Relaxed structures: C2/c Cu6Sn5(100) on I41/amd TiO2(101)

1 cell of Cu6Sn5(100) on 4 of TiO2(101), with [010] along [010]; the film is strained by +4.6% and +4.2% in the plane and −3.3% along its normal. The learned potential PET-MAD placed the film on the substrate, for up to three pairs of terminations. DFT then relaxed up to 6 Å on each side of the interface, with the rest of the substrate held and the rest of the film rigid, and the same atoms of each slab alone.

The strained slab of C2/c Cu6Sn5(100) alone (36 Cu and 30 Sn atoms), relaxed in r2SCAN+rVV10:
66
Lattice="-7.5706 0 0 0 -10.2416 0 0 0 28" pbc="T T F"
Sn -7.087 -8.233 6.557
Sn -6.14 -3.115 6.558
Cu -6.818 -5.658 6.959
Cu -6.419 -0.538 6.96
Sn -3.973 -9.888 7.53
Sn -1.689 -4.762 7.531
Cu -2.675 -7.652 8.023
Cu -2.99 -2.527 8.018
Sn -5.133 -6.827 8.702
Sn -0.529 -1.71 8.703
Cu -0.413 -6.835 8.833
Cu -5.251 -1.714 8.835
Cu -6.525 -9.365 8.914
Cu -6.702 -4.245 8.914
Cu -2.66 -6.037 9.834
Cu -3.001 -0.919 9.836
Sn -1.43 -8.976 9.926
Sn -4.228 -3.852 9.927
Cu -6.53 -7.859 10.843
Cu -6.702 -2.738 10.843
Sn -0.295 -5.305 11.03
Sn -5.364 -0.183 11.03
Sn -4.038 -7.346 11.755
Sn -1.623 -2.23 11.757
Cu -2.862 -9.863 11.97
Cu -2.799 -4.746 11.971
Sn -0.31 -8.918 12.896
Cu -6.442 -6.535 12.947
Sn -5.352 -3.8 12.895
Cu -6.79 -1.411 12.946
Cu -2.829 -8.435 14.002
Cu -4.067 -5.874 14.003
Sn -1.344 -5.875 14.002
Cu -2.833 -3.312 14
Cu -1.593 -0.752 14.002
Sn -4.319 -0.75 14.003
Sn -5.35 -7.95 15.109
Cu -6.441 -5.215 15.055
Sn -0.309 -2.829 15.106
Cu -6.791 -0.093 15.058
Cu -2.796 -7.007 16.034
Cu -2.864 -1.882 16.032
Sn -1.622 -9.523 16.25
Sn -4.038 -4.397 16.248
Sn -0.301 -6.481 16.956
Sn -5.357 -1.364 16.958
Cu -6.697 -9.015 17.165
Cu -6.535 -3.898 17.165
Sn -1.429 -2.744 18.147
Sn -4.234 -7.853 18.155
Cu -2.706 -5.642 18.175
Cu -2.956 -0.529 18.175
Cu -5.321 -10.073 19.075
Cu -6.773 -7.528 19.124
Cu -0.34 -4.957 19.079
Cu -6.463 -2.411 19.124
Sn -0.559 -9.932 19.436
Sn -5.107 -4.813 19.443
Cu -3.13 -9.248 20.134
Cu -2.53 -4.128 20.14
Sn -1.744 -6.954 20.409
Sn -3.92 -1.826 20.411
Cu -6.837 -6.051 21.037
Cu -6.399 -0.924 21.03
Sn -5.59 -8.529 21.329
Sn -0.079 -3.398 21.326

The interface (36 Cu, 96 O, 30 Sn and 48 Ti atoms), relaxed in r2SCAN+rVV10:
210
Lattice="-7.5706 0 0 0 -10.2416 0 0 0 50.4" pbc="T T F"
O -3.79 -9.292 7.161
O -0.004 -9.292 7.161
O -5.682 -4.171 7.161
O -1.897 -4.171 7.161
O -5.68 -7.179 7.794
O -1.895 -7.179 7.794
O -3.788 -2.058 7.794
O -0.002 -2.058 7.794
Ti -3.789 -7.681 8.015
Ti -0.004 -7.681 8.015
Ti -5.682 -2.56 8.015
Ti -1.896 -2.56 8.015
O -3.788 -5.726 8.565
O -0.003 -5.726 8.565
Ti -5.687 -5.349 8.583
Ti -1.901 -5.349 8.583
O -5.681 -0.605 8.565
O -1.896 -0.605 8.565
Ti -3.794 -0.228 8.583
Ti -0.009 -0.228 8.583
O -3.787 -8.616 9.524
O -0.002 -8.616 9.524
O -5.68 -3.495 9.524
O -1.895 -3.495 9.524
O -5.679 -5.74 10.622
O -1.894 -5.74 10.622
O -3.787 -0.619 10.622
O -0.001 -0.619 10.622
Ti -7.567 -9.104 11.419
Ti -3.781 -9.104 11.419
Ti -5.674 -3.983 11.419
Ti -1.889 -3.983 11.419
O -5.678 -8.701 11.545
O -1.893 -8.701 11.545
O -3.785 -3.581 11.545
O 0 -3.581 11.545
O -3.785 -7.223 12.1
O 0 -7.223 12.1
O -5.678 -2.102 12.1
O -1.893 -2.102 12.1
Ti -5.678 -6.856 12.246
Ti -1.893 -6.856 12.246
Ti -3.785 -1.735 12.246
Ti 0 -1.735 12.246
O -3.785 -10.133 12.98
O 0 -10.133 12.98
O -5.678 -5.012 12.98
O -1.893 -5.012 12.98
O -5.678 -7.189 14.151
O -1.893 -7.189 14.151
O -3.785 -2.068 14.151
O 0 -2.068 14.151
Ti -5.678 -5.345 14.884
Ti -1.893 -5.345 14.884
Ti -3.785 -0.224 14.884
Ti 0 -0.224 14.884
O -5.678 -10.099 15.03
O -1.893 -10.099 15.03
O -3.785 -4.978 15.03
O 0 -4.978 15.03
O -3.785 -8.622 15.618
O 0 -8.622 15.618
O -5.678 -3.501 15.618
O -1.893 -3.501 15.618
Ti -5.678 -8.255 15.764
Ti -1.893 -8.255 15.764
Ti -3.785 -3.134 15.764
Ti 0 -3.134 15.764
O -5.678 -6.411 16.497
O -1.893 -6.411 16.497
O -3.785 -1.291 16.497
O 0 -1.291 16.497
O -5.678 -8.588 17.668
O -1.893 -8.588 17.668
O -3.785 -3.467 17.668
O 0 -3.467 17.668
Ti -5.678 -6.744 18.402
Ti -1.893 -6.744 18.402
Ti -3.785 -1.623 18.402
Ti 0 -1.623 18.402
O -3.785 -6.377 18.548
O 0 -6.377 18.548
O -5.678 -1.256 18.548
O -1.893 -1.256 18.548
O -3.785 -10.021 19.135
O 0 -10.021 19.135
O -5.678 -4.9 19.135
O -1.893 -4.9 19.135
Ti -5.678 -9.654 19.281
Ti -1.893 -9.654 19.281
Ti -3.785 -4.533 19.281
Ti 0 -4.533 19.281
O -5.678 -7.81 20.014
O -1.893 -7.81 20.014
O -3.785 -2.69 20.014
O 0 -2.69 20.014
O -5.678 -9.987 21.186
O -1.893 -9.987 21.186
O -3.785 -4.866 21.186
O 0 -4.866 21.186
Ti -5.678 -8.143 21.919
Ti -1.893 -8.143 21.919
Ti -3.785 -3.022 21.919
Ti 0 -3.022 21.919
O -0.002 -7.788 22.046
O -5.676 -2.667 22.046
O -3.788 -7.793 22.062
O -1.89 -2.672 22.062
O -5.68 -6.308 22.625
O -1.896 -6.306 22.637
O -7.568 -1.187 22.625
O -3.782 -1.185 22.637
Ti -0.001 -5.911 22.732
Ti -5.677 -0.79 22.732
Ti -3.788 -5.912 22.762
Ti -1.89 -0.791 22.762
O -5.695 -9.264 23.546
O -1.89 -9.25 23.547
O -7.553 -4.143 23.546
O -3.788 -4.129 23.547
O -0.001 -6.386 24.632
O -5.676 -1.265 24.632
O -3.818 -6.357 24.671
O -1.859 -1.236 24.671
Ti -5.693 -9.632 25.519
Ti -1.894 -9.642 25.518
Ti -7.554 -4.511 25.519
Ti -3.782 -4.521 25.518
O -0.005 -9.29 25.62
O -3.789 -9.24 25.57
O -5.672 -4.169 25.62
O -1.888 -4.119 25.57
Ti -3.764 -7.357 26.213
Ti -7.564 -7.31 26.152
Ti -5.684 -2.19 26.152
Ti -1.914 -2.236 26.213
O -5.694 -7.809 26.305
O -1.879 -7.82 26.336
O -7.554 -2.689 26.304
O -3.798 -2.699 26.336
O -3.677 -5.658 27.042
O -0.011 -5.695 26.998
O -5.666 -0.574 26.998
O -2 -0.537 27.042
Cu -3.083 -5.698 28.915
Cu -2.589 -0.577 28.916
Sn -4.088 -8.482 29.016
Sn -1.584 -3.362 29.016
Sn -0.524 -6.259 29.777
Sn -5.147 -1.139 29.779
Cu -6.594 -8.773 29.988
Cu -5.411 -6.392 30.048
Cu -6.649 -3.655 29.989
Cu -0.261 -1.273 30.048
Sn -1.523 -9.333 30.859
Sn -4.148 -4.212 30.859
Cu -3.005 -6.997 30.989
Cu -2.667 -1.876 30.99
Cu -6.694 -5.242 31.917
Cu -6.549 -0.121 31.917
Sn -5.329 -7.884 32.205
Sn -0.342 -2.763 32.206
Sn -1.608 -5.769 32.827
Sn -4.064 -0.648 32.828
Cu -2.792 -8.428 33.04
Cu -2.879 -3.307 33.041
Sn -0.316 -9.349 33.959
Cu -6.796 -6.614 34.009
Sn -5.358 -4.225 33.958
Cu -6.447 -1.49 34.01
Cu -2.834 -9.831 35.065
Sn -4.324 -7.275 35.066
Cu -1.599 -7.273 35.065
Cu -2.838 -4.713 35.063
Cu -4.073 -2.151 35.066
Sn -1.349 -2.149 35.065
Cu -6.797 -7.932 36.121
Cu -6.447 -2.81 36.118
Sn -0.315 -5.196 36.169
Sn -5.356 -0.074 36.172
Cu -2.87 -6.143 37.095
Cu -2.801 -1.018 37.097
Sn -1.628 -8.744 37.313
Sn -4.043 -3.628 37.311
Sn -5.414 -6.647 38.049
Sn -0.259 -1.531 38.047
Cu -6.653 -9.256 38.263
Cu -6.59 -4.132 38.263
Cu -3.065 -7.468 39.191
Sn -1.517 -5.181 39.222
Cu -2.609 -2.348 39.189
Sn -4.154 -0.063 39.225
Cu -5.434 -8.204 40.236
Cu -0.239 -3.079 40.239
Sn -0.611 -8.189 40.294
Cu -6.561 -5.575 40.3
Sn -5.063 -3.055 40.292
Cu -6.687 -0.458 40.301
Cu -3.09 -8.845 41.211
Cu -2.583 -3.721 41.206
Sn -4.167 -6.252 41.535
Sn -1.511 -1.133 41.543
Cu -6.74 -7.108 42.239
Cu -6.506 -1.987 42.246
Sn -5.696 -9.589 42.585
Sn -7.565 -4.478 42.584
Cu -2.439 -5.201 43.105
Cu -3.257 -0.093 43.102
Sn -1.677 -7.786 43.228
Sn -4.009 -2.686 43.227

The strained slab of C2/c Cu6Sn5(100) alone (36 Cu and 30 Sn atoms), relaxed in r2SCAN+rVV10:
66
Lattice="-7.5706 0 0 0 -10.2416 0 0 0 28" pbc="T T F"
Sn -3.96 -8.358 6.777
Sn -1.711 -3.214 6.774
Cu -2.856 -5.557 7.201
Cu -2.794 -0.459 7.184
Sn -0.391 -6.286 7.775
Sn -5.268 -1.158 7.777
Cu -6.476 -8.745 7.952
Cu -5.263 -6.422 7.98
Cu -6.765 -3.624 7.952
Cu -0.392 -1.297 7.98
Sn -1.414 -9.271 8.881
Sn -4.258 -4.142 8.882
Cu -2.969 -7.097 9.023
Cu -2.696 -1.967 9.035
Cu -6.647 -5.259 9.891
Cu -6.592 -0.135 9.892
Sn -5.315 -7.887 10.189
Sn -0.352 -2.766 10.188
Sn -1.582 -5.774 10.808
Sn -4.089 -0.648 10.813
Cu -2.786 -8.456 11.074
Cu -2.88 -3.337 11.075
Sn -0.314 -9.372 11.964
Cu -6.794 -6.637 12.015
Sn -5.357 -4.248 11.963
Cu -6.446 -1.513 12.016
Cu -2.833 -9.854 13.07
Sn -4.323 -7.298 13.072
Cu -1.597 -7.296 13.071
Cu -2.837 -4.736 13.069
Cu -4.072 -2.174 13.072
Sn -1.348 -2.172 13.071
Cu -6.796 -7.955 14.127
Cu -6.445 -2.833 14.124
Sn -0.314 -5.219 14.175
Sn -5.354 -0.097 14.178
Cu -2.868 -6.166 15.1
Cu -2.8 -1.041 15.103
Sn -1.627 -8.767 15.319
Sn -4.042 -3.651 15.316
Sn -5.412 -6.671 16.055
Sn -0.257 -1.554 16.053
Cu -6.652 -9.28 16.268
Cu -6.588 -4.155 16.269
Cu -3.063 -7.491 17.197
Sn -1.515 -5.204 17.228
Cu -2.608 -2.371 17.195
Sn -4.153 -0.086 17.231
Cu -5.433 -8.228 18.242
Cu -0.238 -3.103 18.245
Sn -0.61 -8.212 18.3
Cu -6.56 -5.598 18.306
Sn -5.061 -3.078 18.298
Cu -6.686 -0.481 18.307
Cu -3.089 -8.868 19.216
Cu -2.582 -3.744 19.211
Sn -4.165 -6.276 19.541
Sn -1.51 -1.156 19.549
Cu -6.739 -7.131 20.245
Cu -6.505 -2.01 20.252
Sn -5.695 -9.612 20.591
Sn -7.564 -4.501 20.59
Cu -2.438 -5.224 21.111
Cu -3.256 -0.117 21.108
Sn -1.676 -7.809 21.234
Sn -4.008 -2.709 21.232

The interface (36 Cu, 96 O, 30 Sn and 48 Ti atoms), relaxed in r2SCAN+rVV10:
210
Lattice="-7.5706 0 0 0 -10.2416 0 0 0 50.4" pbc="T T F"
O -3.79 -9.292 7.065
O -0.004 -9.292 7.065
O -5.682 -4.171 7.065
O -1.897 -4.171 7.065
O -5.68 -7.179 7.698
O -1.895 -7.179 7.698
O -3.788 -2.058 7.698
O -0.002 -2.058 7.698
Ti -3.789 -7.681 7.919
Ti -0.004 -7.681 7.919
Ti -5.682 -2.56 7.919
Ti -1.896 -2.56 7.919
O -3.788 -5.726 8.469
O -0.003 -5.726 8.469
Ti -5.687 -5.349 8.487
Ti -1.901 -5.349 8.487
O -5.681 -0.605 8.469
O -1.896 -0.605 8.469
Ti -3.794 -0.228 8.487
Ti -0.009 -0.228 8.487
O -3.787 -8.616 9.428
O -0.002 -8.616 9.428
O -5.68 -3.495 9.428
O -1.895 -3.495 9.428
O -5.679 -5.74 10.526
O -1.894 -5.74 10.526
O -3.787 -0.619 10.526
O -0.001 -0.619 10.526
Ti -7.567 -9.104 11.323
Ti -3.781 -9.104 11.323
Ti -5.674 -3.983 11.323
Ti -1.889 -3.983 11.323
O -5.678 -8.701 11.449
O -1.893 -8.701 11.449
O -3.785 -3.581 11.449
O 0 -3.581 11.449
O -3.785 -7.223 12.005
O 0 -7.223 12.005
O -5.678 -2.102 12.005
O -1.893 -2.102 12.005
Ti -5.678 -6.856 12.151
Ti -1.893 -6.856 12.151
Ti -3.785 -1.735 12.151
Ti 0 -1.735 12.151
O -3.785 -10.133 12.884
O 0 -10.133 12.884
O -5.678 -5.012 12.884
O -1.893 -5.012 12.884
O -5.678 -7.189 14.055
O -1.893 -7.189 14.055
O -3.785 -2.068 14.055
O 0 -2.068 14.055
Ti -5.678 -5.345 14.789
Ti -1.893 -5.345 14.789
Ti -3.785 -0.224 14.789
Ti 0 -0.224 14.789
O -5.678 -10.099 14.935
O -1.893 -10.099 14.935
O -3.785 -4.978 14.935
O 0 -4.978 14.935
O -3.785 -8.622 15.522
O 0 -8.622 15.522
O -5.678 -3.501 15.522
O -1.893 -3.501 15.522
Ti -5.678 -8.255 15.668
Ti -1.893 -8.255 15.668
Ti -3.785 -3.134 15.668
Ti 0 -3.134 15.668
O -5.678 -6.411 16.401
O -1.893 -6.411 16.401
O -3.785 -1.291 16.401
O 0 -1.291 16.401
O -5.678 -8.588 17.573
O -1.893 -8.588 17.573
O -3.785 -3.467 17.573
O 0 -3.467 17.573
Ti -5.678 -6.744 18.306
Ti -1.893 -6.744 18.306
Ti -3.785 -1.623 18.306
Ti 0 -1.623 18.306
O -3.785 -6.377 18.452
O 0 -6.377 18.452
O -5.678 -1.256 18.452
O -1.893 -1.256 18.452
O -3.785 -10.021 19.039
O 0 -10.021 19.039
O -5.678 -4.9 19.039
O -1.893 -4.9 19.039
Ti -5.678 -9.654 19.185
Ti -1.893 -9.654 19.185
Ti -3.785 -4.533 19.185
Ti 0 -4.533 19.185
O -5.678 -7.81 19.919
O -1.893 -7.81 19.919
O -3.785 -2.69 19.919
O 0 -2.69 19.919
O -5.678 -9.987 21.09
O -1.893 -9.987 21.09
O -3.785 -4.866 21.09
O 0 -4.866 21.09
Ti -5.678 -8.143 21.823
Ti -1.893 -8.143 21.823
Ti -3.785 -3.022 21.823
Ti 0 -3.022 21.823
O -3.788 -7.788 21.956
O -0.002 -7.79 21.965
O -5.675 -2.67 21.965
O -1.89 -2.667 21.956
O -5.681 -6.306 22.546
O -1.895 -6.306 22.529
O -7.567 -1.185 22.545
O -3.782 -1.186 22.529
Ti -3.786 -5.907 22.645
Ti -1.892 -0.786 22.645
Ti -0.003 -5.917 22.656
Ti -5.675 -0.797 22.656
O -1.911 -9.261 23.451
O -5.678 -9.248 23.45
O -7.569 -4.127 23.451
O -3.765 -4.14 23.451
O -3.782 -6.373 24.556
O -0.039 -6.354 24.565
O -1.89 -1.253 24.556
O -5.638 -1.234 24.563
Ti -5.68 -9.611 25.4
Ti -1.913 -9.62 25.435
Ti -7.561 -4.491 25.401
Ti -3.759 -4.499 25.434
O -3.793 -9.271 25.533
O -0.009 -9.223 25.47
O -1.88 -4.151 25.535
O -5.665 -4.103 25.469
Ti -7.569 -7.34 26.099
Ti -3.79 -7.282 26.091
Ti -5.678 -2.218 26.098
Ti -1.883 -2.163 26.091
O -5.674 -7.806 26.238
O -1.91 -7.788 26.224
O -7.569 -2.686 26.241
O -3.763 -2.667 26.219
O -3.806 -5.664 26.918
O -7.453 -5.646 26.918
O -5.786 -0.524 26.915
O -1.87 -0.544 26.919
Cu -6.929 -5.715 28.777
Cu -6.276 -0.597 28.782
Sn -0.265 -8.439 28.994
Sn -5.366 -3.314 28.994
Sn -1.899 -5.156 29.543
Sn -3.736 -0.037 29.544
Cu -2.752 -7.766 29.887
Cu -2.879 -2.646 29.885
Sn -5.355 -6.92 30.514
Sn -0.278 -1.796 30.519
Cu -6.414 -9.639 30.903
Cu -6.786 -4.519 30.902
Cu -2.932 -6.238 31.806
Cu -2.7 -1.12 31.807
Cu -4.091 -8.866 31.873
Sn -1.29 -8.853 31.859
Sn -4.342 -3.729 31.859
Cu -1.539 -3.747 31.871
Cu -6.37 -8.116 32.862
Sn -0.365 -5.874 32.885
Cu -6.831 -2.998 32.863
Sn -5.264 -0.754 32.884
Cu -2.781 -9.923 33.818
Cu -2.85 -4.798 33.815
Sn -4.023 -7.313 34.031
Sn -1.608 -2.197 34.033
Sn -0.239 -9.41 34.768
Sn -5.394 -4.293 34.77
Cu -6.57 -6.809 34.984
Cu -6.633 -1.684 34.983
Sn -1.553 -5.863 35.908
Sn -4.081 -0.739 35.909
Cu -2.642 -8.598 35.961
Cu -2.99 -3.474 35.959
Sn -5.115 -7.939 37.015
Cu -0.267 -7.938 37.016
Cu -6.604 -5.375 37.014
Cu -5.364 -2.815 37.015
Sn -0.519 -2.813 37.016
Cu -6.599 -0.257 37.015
Sn -1.55 -10.014 38.122
Cu -2.641 -7.278 38.069
Sn -4.08 -4.892 38.119
Cu -2.991 -2.156 38.071
Cu -6.647 -9.102 39.033
Cu -6.556 -3.977 39.031
Sn -0.281 -6.429 39.284
Sn -5.349 -1.31 39.287
Sn -4.123 -8.545 39.927
Sn -1.507 -3.428 39.928
Cu -2.801 -5.899 40.198
Cu -2.833 -0.777 40.201
Cu -6.453 -7.725 41.079
Cu -6.748 -2.606 41.083
Sn -0.45 -9.869 41.252
Sn -5.181 -4.748 41.252
Cu -4.157 -7.028 42.122
Cu -1.468 -1.912 42.122
Cu -2.953 -9.368 42.151
Cu -2.674 -4.26 42.155
Sn -1.468 -6.921 42.303
Sn -4.159 -1.803 42.309
Cu -6.574 -6.21 42.92
Cu -6.617 -1.077 42.913
Sn -5.452 -8.989 43.316
Sn -0.175 -3.876 43.313

The strained slab of C2/c Cu6Sn5(100) alone (36 Cu and 30 Sn atoms), relaxed in r2SCAN+rVV10:
66
Lattice="-7.5706 0 0 0 -10.2416 0 0 0 28" pbc="T T F"
Sn -0.603 -9.036 6.706
Sn -5.392 -3.133 6.883
Cu -6.335 -0.659 6.927
Sn -1.747 -5.133 7.42
Sn -3.814 -0.136 7.445
Cu -2.614 -7.808 7.899
Cu -2.892 -2.73 7.873
Sn -5.12 -6.812 8.404
Sn -0.346 -1.858 8.546
Cu -0.222 -7.021 8.613
Cu -6.304 -9.264 8.712
Cu -6.778 -4.619 8.744
Sn -1.237 -9.149 9.841
Cu -4.026 -8.89 9.811
Cu -2.748 -6.276 9.806
Sn -4.355 -3.856 9.782
Cu -1.582 -3.783 9.826
Cu -2.815 -1.196 9.793
Cu -6.37 -8.118 10.844
Cu -6.817 -3.067 10.813
Sn -5.354 -0.721 10.784
Sn -0.282 -5.751 10.975
Cu -2.775 -9.964 11.796
Cu -2.843 -4.838 11.794
Sn -4.017 -7.354 12.01
Sn -1.601 -2.238 12.012
Sn -0.232 -9.45 12.746
Sn -5.387 -4.334 12.748
Cu -6.563 -6.849 12.962
Cu -6.626 -1.725 12.962
Cu -2.636 -8.639 13.939
Sn -1.546 -5.904 13.886
Cu -2.984 -3.514 13.937
Sn -4.074 -0.78 13.887
Sn -5.108 -7.979 14.994
Cu -0.261 -7.978 14.995
Cu -6.597 -5.416 14.992
Cu -5.357 -2.856 14.993
Sn -0.512 -2.854 14.995
Cu -6.593 -0.297 14.993
Cu -2.635 -7.319 16.047
Cu -2.985 -2.197 16.05
Sn -1.544 -10.054 16.101
Sn -4.074 -4.933 16.097
Cu -6.641 -9.143 17.011
Cu -6.549 -4.017 17.009
Sn -0.274 -6.469 17.262
Sn -5.343 -1.35 17.265
Sn -4.117 -8.585 17.905
Sn -1.5 -3.468 17.906
Cu -2.794 -5.939 18.176
Cu -2.826 -0.817 18.179
Cu -6.446 -7.766 19.058
Cu -6.741 -2.647 19.061
Sn -0.443 -9.91 19.23
Sn -5.174 -4.789 19.23
Cu -2.946 -9.409 20.129
Cu -4.151 -7.069 20.1
Cu -2.668 -4.3 20.133
Cu -1.461 -1.952 20.1
Sn -1.461 -6.962 20.281
Sn -4.152 -1.843 20.288
Cu -6.568 -6.25 20.898
Cu -6.61 -1.118 20.891
Sn -5.445 -9.029 21.294
Sn -0.169 -3.916 21.292
